Relaxed structures: P6/mmm TaB2(10-11) on Pmmn Cu3Sn(021)

7 cells of TaB2(10-11) on 2 of Cu3Sn(021), with [10-1-2] along [100]; the film is strained by +1.7% and +0.7% in the plane and −0.3% along its normal. The learned potential PET-MAD placed the film on the substrate, for up to three pairs of terminations. DFT then relaxed up to 6 Å on each side of the interface, with the rest of the substrate held and the rest of the film rigid, and the same atoms of each slab alone.

The interface (84 B, 60 Cu, 20 Sn and 42 Ta atoms), relaxed in r2SCAN+rVV10:
206
Lattice="-8.5639 0 0 -4.282 -10.9685 0 0 0 36" pbc="T T F"
Sn -8.569 -6.147 6.556
Sn -4.287 -6.147 6.556
Cu -8.569 -0.505 6.817
Cu -4.287 -0.505 6.817
Cu -8.567 -8.834 6.894
Cu -4.285 -8.834 6.894
Cu -8.567 -3.425 6.901
Cu -4.285 -3.425 6.901
Sn -6.428 -1.969 7.12
Sn -2.146 -1.969 7.12
Cu -10.708 -10.151 7.398
Cu -6.426 -10.151 7.398
Cu -6.426 -4.698 7.417
Cu -2.143 -4.698 7.417
Cu -10.708 -7.588 7.45
Cu -6.426 -7.588 7.45
Cu -8.565 -4.697 8.985
Cu -4.283 -4.697 8.985
Cu -8.567 -2.034 9.049
Cu -4.285 -2.034 9.049
Sn -8.566 -10.236 9.095
Sn -4.284 -10.236 9.095
Cu -8.566 -7.472 9.063
Cu -4.284 -7.472 9.063
Sn -10.705 -6.08 9.741
Sn -6.423 -6.08 9.741
Cu -6.425 -3.312 9.66
Cu -2.143 -3.312 9.66
Cu -10.707 -8.778 9.779
Cu -6.425 -8.778 9.779
Cu -6.425 -0.804 9.779
Cu -2.143 -0.804 9.779
Cu -8.565 -8.732 11.304
Cu -4.283 -8.732 11.304
Sn -8.564 -3.419 11.35
Sn -4.282 -3.419 11.35
Cu -8.564 -0.696 11.345
Cu -4.282 -0.696 11.345
Cu -8.564 -6.167 11.369
Cu -4.282 -6.167 11.369
Sn -10.707 -10.25 12.028
Cu -2.146 -1.996 12.041
Sn -6.437 -10.21 12.053
Cu -10.688 -7.466 12.109
Cu -6.445 -7.44 12.053
Cu -2.119 -4.846 12.146
Cu -6.418 -1.983 12.088
Cu -6.445 -4.854 12.176
Cu -4.299 -10.312 13.643
Cu -8.554 -1.918 13.57
Cu -4.282 -1.941 13.617
Cu -8.57 -10.298 13.653
Sn -4.367 -7.524 13.723
Cu -4.291 -4.747 13.674
Sn -8.504 -7.544 13.837
Cu -8.569 -4.862 13.772
Cu -10.74 -6.075 14.297
Cu -2.128 -0.677 14.29
Cu -10.704 -9.063 14.385
Cu -6.382 -0.659 14.385
Cu -6.434 -5.985 14.451
Sn -6.466 -3.363 14.515
Sn -2.072 -3.34 14.473
Cu -6.479 -9.218 14.681
Cu -4.175 -9.154 15.922
Cu -4.175 -5.786 15.938
Sn -8.561 -0.779 15.967
Sn -4.134 -0.67 16.034
Cu -4.255 -3.355 16.06
Sn -10.585 -7.527 16.456
Cu -8.407 -3.386 16.484
Cu -10.593 -10.27 16.59
Sn -6.015 -7.468 16.611
Cu -8.27 -6.021 16.617
Cu -1.946 -4.868 16.584
Cu -8.29 -8.953 16.665
Cu -6.295 -1.894 16.872
Cu -6.26 -10.45 17.028
Cu -6.231 -4.529 17.05
Cu -2.142 -2.492 17.074
B -11.41 -10.668 18.546
B -7.166 -5.985 18.534
B -2.85 -4.418 18.51
B -7.169 -2.889 18.506
B -7.162 -9.095 18.552
B -11.422 -7.545 18.633
B -2.877 -1.246 18.577
Ta -9.012 -10.668 18.917
Ta -4.691 -9.094 18.921
Ta -4.692 -5.987 18.916
Ta -9.016 -4.428 18.918
Ta -4.691 -2.856 18.898
Ta -8.989 -1.266 18.909
Ta -9.015 -7.54 18.965
B -6.563 -1.292 19.08
B -6.56 -10.665 19.155
B -10.846 -9.113 19.157
B -6.573 -7.541 19.172
B -10.851 -5.97 19.151
B -6.564 -4.425 19.161
B -2.293 -2.843 19.163
B -5.41 -1.296 20.549
B -5.398 -10.674 20.565
B -9.691 -9.123 20.591
B -5.4 -7.548 20.571
B -9.695 -5.973 20.596
B -5.396 -4.42 20.558
B -1.119 -2.839 20.563
Ta -11.529 -10.675 20.947
Ta -7.265 -9.12 20.947
Ta -7.26 -5.968 20.948
Ta -7.255 -2.835 20.927
Ta -2.971 -1.284 20.949
Ta -2.955 -7.545 20.977
Ta -2.966 -4.413 20.95
B -9.121 -10.693 21.266
B -4.832 -9.114 21.267
B -9.116 -7.547 21.291
B -4.833 -5.982 21.268
B -9.115 -4.409 21.266
B -4.834 -2.851 21.254
B -0.55 -1.275 21.264
B -7.959 -10.677 22.65
B -7.957 -4.405 22.647
B -3.68 -2.84 22.645
B -7.958 -1.276 22.646
B -3.678 -9.113 22.651
B -7.958 -7.542 22.654
B -3.679 -5.974 22.653
Ta -5.537 -10.687 23.006
Ta -9.817 -9.123 23.016
Ta -5.539 -7.554 23.004
Ta -9.818 -5.983 23.016
Ta -5.534 -4.416 23.004
Ta -1.255 -2.85 23.007
Ta -5.537 -1.286 23
B -11.669 -10.678 23.348
B -7.387 -9.112 23.348
B -3.106 -7.545 23.348
B -7.387 -5.978 23.348
B -3.106 -4.411 23.348
B -7.387 -2.844 23.348
B -3.106 -1.277 23.348
B -10.545 -10.679 24.728
B -6.263 -9.112 24.728
B -10.545 -7.545 24.728
B -6.263 -5.978 24.728
B -1.981 -4.411 24.728
B -6.263 -2.844 24.728
B -1.981 -1.277 24.728
Ta -8.123 -10.679 25.071
Ta -3.841 -9.112 25.071
Ta -8.123 -7.545 25.071
Ta -3.841 -5.979 25.071
Ta -8.123 -4.412 25.071
Ta -3.841 -2.845 25.071
Ta -8.123 -1.278 25.071
B -5.699 -10.678 25.415
B -9.981 -9.111 25.415
B -5.699 -7.545 25.415
B -9.981 -5.978 25.415
B -5.699 -4.411 25.415
B -1.418 -2.844 25.415
B -5.699 -1.277 25.415
B -4.546 -10.678 26.8
B -8.828 -9.111 26.8
B -4.546 -7.544 26.8
B -8.828 -5.977 26.8
B -4.546 -4.41 26.8
B -8.828 -2.844 26.8
B -4.546 -1.277 26.8
Ta -10.683 -10.68 27.121
Ta -6.401 -9.113 27.121
Ta -10.683 -7.546 27.121
Ta -6.401 -5.979 27.121
Ta -2.119 -4.412 27.121
Ta -6.401 -2.845 27.121
Ta -2.119 -1.278 27.121
B -8.232 -10.677 27.476
B -3.95 -9.11 27.476
B -8.232 -7.543 27.476
B -3.95 -5.977 27.476
B -8.232 -4.41 27.476
B -3.95 -2.843 27.476
B -8.232 -1.276 27.476
Ta -4.668 -10.678 29.104
Ta -8.95 -9.111 29.104
Ta -4.669 -7.544 29.104
Ta -8.95 -5.978 29.104
Ta -4.669 -4.411 29.104
Ta -8.95 -2.844 29.104
Ta -4.668 -1.277 29.104
B -7.119 -10.678 29.228
B -11.401 -9.111 29.228
B -7.119 -7.545 29.228
B -2.837 -5.978 29.228
B -7.119 -4.411 29.228
B -2.837 -2.844 29.228
B -7.119 -1.277 29.228
B -10.748 -10.678 29.506
B -6.466 -9.111 29.506
B -10.748 -7.545 29.506
B -6.466 -5.978 29.506
B -2.184 -4.411 29.506
B -6.466 -2.844 29.506
B -2.184 -1.277 29.506

The strained slab of P6/mmm TaB2(10-11) alone (84 B and 42 Ta atoms), relaxed in r2SCAN+rVV10:
126
Lattice="-8.5639 0 0 -4.282 -10.9685 0 0 0 24" pbc="T T F"
B -11.495 -10.68 6.518
B -7.213 -9.113 6.518
B -11.495 -7.546 6.518
B -7.213 -5.979 6.518
B -2.931 -4.412 6.518
B -7.213 -2.846 6.518
B -2.931 -1.279 6.518
B -6.584 -10.681 6.83
B -10.866 -9.114 6.83
B -6.584 -7.547 6.83
B -10.866 -5.98 6.83
B -6.584 -4.413 6.83
B -2.302 -2.846 6.83
B -6.584 -1.279 6.83
Ta -9.036 -10.68 6.933
Ta -4.754 -9.113 6.933
Ta -9.036 -7.546 6.933
Ta -4.754 -5.979 6.933
Ta -9.036 -4.412 6.933
Ta -4.754 -2.846 6.933
Ta -9.036 -1.279 6.933
B -5.47 -10.683 8.549
B -9.752 -9.116 8.549
B -5.47 -7.549 8.549
B -9.752 -5.982 8.549
B -5.47 -4.415 8.549
B -1.188 -2.848 8.549
B -5.47 -1.282 8.549
Ta -11.588 -10.679 8.922
Ta -7.306 -9.112 8.922
Ta -3.024 -7.545 8.922
Ta -7.306 -5.978 8.922
Ta -3.024 -4.412 8.922
Ta -7.306 -2.845 8.922
Ta -3.024 -1.278 8.922
B -9.152 -10.683 9.231
B -4.87 -9.116 9.231
B -9.152 -7.549 9.231
B -4.87 -5.982 9.231
B -9.152 -4.415 9.231
B -4.87 -2.848 9.231
B -0.588 -1.281 9.231
B -7.991 -10.679 10.607
B -3.709 -9.112 10.607
B -7.991 -7.545 10.607
B -3.709 -5.979 10.607
B -7.991 -4.412 10.607
B -3.709 -2.845 10.607
B -7.991 -1.278 10.607
Ta -5.558 -10.687 10.968
Ta -9.84 -9.12 10.968
Ta -5.558 -7.553 10.968
Ta -9.84 -5.987 10.968
Ta -5.558 -4.42 10.968
Ta -1.276 -2.853 10.968
Ta -5.558 -1.286 10.968
B -11.701 -10.684 11.311
B -7.419 -9.117 11.311
B -3.137 -7.551 11.311
B -7.419 -5.984 11.311
B -3.137 -4.417 11.311
B -7.419 -2.85 11.311
B -3.137 -1.283 11.311
B -10.576 -10.684 12.691
B -6.294 -9.118 12.691
B -10.576 -7.551 12.691
B -6.294 -5.984 12.691
B -2.013 -4.417 12.691
B -6.294 -2.85 12.691
B -2.013 -1.283 12.691
Ta -8.155 -10.685 13.034
Ta -3.873 -9.118 13.034
Ta -8.155 -7.551 13.034
Ta -3.873 -5.985 13.034
Ta -8.155 -4.418 13.034
Ta -3.873 -2.851 13.034
Ta -8.155 -1.284 13.034
B -5.731 -10.684 13.378
B -10.013 -9.117 13.378
B -5.731 -7.55 13.378
B -10.013 -5.984 13.378
B -5.731 -4.417 13.378
B -1.449 -2.85 13.378
B -5.731 -1.283 13.378
B -4.578 -10.684 14.763
B -8.859 -9.117 14.763
B -4.578 -7.55 14.763
B -8.859 -5.983 14.763
B -4.578 -4.416 14.763
B -8.859 -2.849 14.763
B -4.578 -1.282 14.763
Ta -10.715 -10.685 15.084
Ta -6.433 -9.119 15.084
Ta -10.715 -7.552 15.084
Ta -6.433 -5.985 15.084
Ta -2.151 -4.418 15.084
Ta -6.433 -2.851 15.084
Ta -2.151 -1.284 15.084
B -8.264 -10.683 15.439
B -3.982 -9.116 15.439
B -8.264 -7.549 15.439
B -3.982 -5.982 15.439
B -8.264 -4.415 15.439
B -3.982 -2.849 15.439
B -8.264 -1.282 15.439
Ta -4.7 -10.684 17.067
Ta -8.982 -9.117 17.067
Ta -4.7 -7.55 17.067
Ta -8.982 -5.983 17.067
Ta -4.7 -4.417 17.067
Ta -8.982 -2.85 17.067
Ta -4.7 -1.283 17.067
B -7.151 -10.684 17.191
B -11.432 -9.117 17.191
B -7.151 -7.55 17.191
B -2.869 -5.984 17.191
B -7.151 -4.417 17.191
B -2.869 -2.85 17.191
B -7.151 -1.283 17.191
B -10.78 -10.684 17.469
B -6.498 -9.117 17.469
B -10.78 -7.55 17.469
B -6.498 -5.983 17.469
B -2.216 -4.417 17.469
B -6.498 -2.85 17.469
B -2.216 -1.283 17.469
